Relaxed structures from a DFT study of the aqueous cleavage of the Ga-P bond of GaCl2(H2O)-PH2 (a cluster model of GaP) by HCl; 3 further explicit waters, its parts already together

They can include metastable forms and fragments. Learned potentials proposed many of the starting structures.

The reactants' complex (3 Cl, 1 Ga, 11 H, 4 O and 1 P atoms, singlet), relaxed in B3LYP-D4 in a continuum of water:
20
pbc="F F F"
O 0.859 -1.222 -1.173
Ga 1.893 -1.259 0.52
Cl 2.798 -3.298 0.406
Cl 3.474 0.249 0.058
P 0.499 -0.726 2.313
Cl -2.059 -1.96 -0.798
O 0.443 1.278 -2.085
O -1.885 1.009 -0.897
O -1.551 1.804 1.484
H -0.086 -1.546 -1.062
H 0.78 -0.309 -1.568
H -0.007 -2.039 2.496
H 1.514 -0.829 3.301
H -0.989 1.12 1.911
H 0.44 1.439 -3.043
H 1.035 1.949 -1.705
H -1.014 1.186 -1.378
H -1.995 -0.003 -0.864
H -1.774 1.341 0.085
H -2.376 1.817 1.998

The products' complex (3 Cl, 1 Ga, 11 H, 4 O and 1 P atoms, singlet), relaxed in B3LYP-D4 in a continuum of water:
20
pbc="F F F"
O -1.615 0.071 -0.669
Ga -1.49 1.924 -0.178
Cl -3.547 2.51 0.335
Cl -0.13 2.093 1.545
P 2.916 1.372 -0.401
Cl -0.724 2.964 -1.955
O 0.707 -1.045 -1.119
O 0.109 -2.601 1.141
O -2.391 -1.548 1.169
H -0.73 -0.344 -0.926
H -1.992 -0.535 0.069
H 3.264 1.569 0.958
H 4.239 1.475 -0.905
H 2.554 2.716 -0.66
H 0.887 -1.435 -1.99
H 1.415 -0.377 -0.971
H 0.413 -2.152 0.321
H 0.18 -3.549 0.954
H -2.544 -1.094 2.012
H -1.519 -2.014 1.272

An intermediate (3 Cl, 1 Ga, 11 H, 4 O and 1 P atoms, singlet), relaxed in B3LYP-D4 in a continuum of water:
20
pbc="F F F"
O 1.024 -0.481 1.383
Ga -0.038 0.951 2.068
Cl -1.234 0.134 3.717
Cl 1.347 2.542 2.678
P -1.414 1.698 0.265
Cl 0.593 0.859 -2.876
O 2.542 0.227 -0.568
O -0.413 -2.384 0.47
O -1.375 -1.318 -1.807
H 1.647 -0.196 0.62
H 0.474 -1.278 1.032
H -1.863 3.018 0.425
H -0.745 1.643 -0.98
H -2.579 0.932 0.109
H 1.947 0.464 -1.327
H 3.027 1.042 -0.36
H -0.759 -2.044 -0.401
H 0.094 -3.182 0.258
H -0.744 -0.662 -2.194
H -1.529 -1.965 -2.512

An intermediate (3 Cl, 1 Ga, 11 H, 4 O and 1 P atoms, singlet), relaxed in B3LYP-D4 in a continuum of water:
20
pbc="F F F"
O -0.61 -0.72 0.921
Ga -0.973 -0.553 -1.082
Cl 0.802 0.789 -1.429
Cl -0.727 -2.777 -1.314
P -1.517 -0.409 -3.613
Cl -2.971 0.388 -0.651
O 2.356 0.903 2.435
O 1.793 -1.625 1.553
O -0.333 1.683 2.13
H -0.594 0.161 1.381
H 0.282 -1.136 1.129
H -0.537 -0.878 -4.511
H -1.773 0.87 -4.147
H -2.649 -1.115 -4.069
H 2.915 1.429 1.843
H 1.452 1.276 2.33
H 2.131 -0.742 1.85
H 2.305 -1.841 0.759
H -0.831 1.864 2.943
H -0.523 2.432 1.542
